Relaxed crystal structures

BaSrFe4O8 (P-31m), relaxed in r2SCANh:
{"group": "P-31m", "cell": {"a": 5.431, "c": 8.066}, "sites": [["Ba", "1a", 0, 0, 0], ["Sr", "1b", 0, 0, 0.5], ["Fe", "4h", "1/3", "2/3", 0.2275], ["O", "2c", "1/3", "2/3", 0], ["O", "6k", 0.3402, 0, 0.2896]]}

Fe2SiO4 (Pnma), relaxed in r2SCANh:
{"group": "Pnma", "cell": {"a": 10.427, "b": 6.058, "c": 4.809}, "sites": [["Fe", "4a", 0, 0, 0], ["Fe", "4c", 0.2199, 0.25, 0.4849], ["Si", "4c", 0.4023, 0.25, 0.9314], ["O", "4c", 0.0466, 0.25, 0.7085], ["O", "4c", 0.4091, 0.25, 0.2688], ["O", "8d", 0.1663, 0.5353, 0.2911]]}
